Relaxed structures: In0.3125Al0.1875Ga0.5As0.625P0.375/In0.625Ga0.375As on InP(001)

Each layer is strained to the substrate's lattice, and an alloy is one quasirandom cell.

Bulk In0.3125Al0.1875Ga0.5As0.625P0.375, strained in its (001) plane (3 Al, 10 As, 8 Ga, 5 In and 6 P atoms), relaxed in r2SCAN+rVV10:
32
Lattice="8.3226 0 0 0 8.3226 0 0 0 11.0564" pbc="T T T"
In 0.026 4.181 0.631
Ga 4.132 4.178 0.739
Ga 0.068 8.315 0.673
Ga 4.099 8.306 0.765
P 2.056 8.308 2.05
As 6.27 8.32 2.022
As 6.167 4.158 2.13
As 2.152 4.17 2.159
Ga 2.054 1.998 3.397
Ga 6.266 2.032 3.432
Ga 2.052 6.319 3.394
Al 6.267 6.282 3.432
P 0.019 6.259 4.643
P 0.012 2.063 4.67
As 4.133 6.363 4.748
As 4.144 1.967 4.78
In 0.036 4.172 6.113
In 4.13 4.179 6.215
In 0.058 8.311 6.161
Ga 4.091 8.309 6.246
As 6.157 8.223 7.573
As 6.279 4.264 7.695
P 2.158 8.319 7.665
As 2.046 4.156 7.787
Ga 2.066 1.993 9.035
Al 2.058 6.319 9.027
In 6.263 2.036 9.062
Al 6.273 6.292 9.069
P 0.019 6.379 10.308
P 0.116 1.957 10.389
As 4.148 6.256 10.406
As 4.058 2.068 10.49

A superlattice of the two layers (4 Al, 39 As, 21 Ga, 23 In and 9 P atoms), relaxed in r2SCAN:
96
Lattice="8.3226 0 0 0 8.3226 0 0 0 34.4873" pbc="T T T"
Ga 0.056 0.006 0.704
Ga 4.106 0.004 0.774
In -0.001 4.155 0.755
Ga 4.154 4.154 0.783
P 2.06 0.008 2.067
As 6.262 8.319 2.063
As 2.169 4.151 2.205
As 6.145 4.156 2.227
Ga 2.064 6.325 3.413
Ga 2.063 1.994 3.453
Ga 6.257 2.021 3.495
Al 6.261 6.29 3.489
P 0.014 2.059 4.716
P 0.03 6.262 4.673
As 4.142 1.961 4.844
As 4.127 6.37 4.795
In 0.04 4.176 6.151
In 0.061 8.306 6.202
In 4.127 4.184 6.262
Ga 4.088 8.306 6.298
As 6.159 8.221 7.61
As 6.283 4.266 7.736
P 2.158 8.316 7.706
As 2.044 4.156 7.834
Ga 2.067 1.985 9.076
In 6.263 2.032 9.101
Al 2.059 6.324 9.065
Al 6.275 6.297 9.107
P 0.022 6.397 10.337
P 0.118 1.942 10.426
As 4.149 6.264 10.438
As 4.057 2.065 10.531
In 0.036 4.186 11.672
Ga 4.129 4.186 11.818
Ga 0.07 8.313 11.792
Ga 4.1 8.304 11.869
As 6.259 8.32 13.143
As 2.133 4.182 13.218
As 6.192 4.167 13.159
P 2.07 8.303 13.176
Ga 2.054 2.031 14.477
Ga 6.276 2.08 14.494
Al 6.278 6.244 14.51
Ga 2.054 6.293 14.511
P 0.011 2.073 15.745
As 4.157 2.134 15.832
As 4.164 6.189 15.84
P 0.005 6.253 15.757
In 0.004 0.005 17.247
In 0.023 4.159 17.224
Ga 4.148 4.16 17.242
In 4.16 0.002 17.358
As 2.187 4.159 18.723
As 6.144 4.158 18.669
As 6.276 0.002 18.85
As 2.05 0.001 18.874
In 6.214 2.136 20.327
In 6.214 6.186 20.322
In 2.112 2.127 20.379
In 2.112 6.195 20.377
As 8.298 2.194 21.886
As 8.297 6.128 21.883
As 4.191 2.082 21.979
As 4.191 6.24 21.977
Ga 4.194 4.161 23.327
Ga 8.277 4.161 23.328
Ga 4.206 8.322 23.341
In 8.277 8.322 23.332
As 2.075 4.161 24.593
As 2.187 8.322 24.707
As 6.233 4.161 24.766
As 6.133 -0.001 24.881
In 2.113 2.124 26.206
Ga 6.202 2.121 26.206
In 2.113 6.197 26.206
Ga 6.202 6.2 26.205
As 8.219 2.085 27.602
As 8.219 6.236 27.601
As 4.26 2.204 27.714
As 4.259 6.117 27.713
In 4.198 8.321 29.132
Ga 4.219 4.161 29.208
In 8.28 4.161 29.187
In 8.275 8.321 29.171
As 2.182 4.162 30.606
As 6.152 4.162 30.726
As 2.096 8.321 30.661
As 6.215 8.32 30.753
In 2.126 2.09 32.22
In 2.125 6.231 32.225
In 6.196 2.074 32.302
In 6.197 6.247 32.309
As 0.024 2.002 33.766
As 0.024 6.322 33.777
As 4.135 2.083 33.907
As 4.134 6.237 33.916
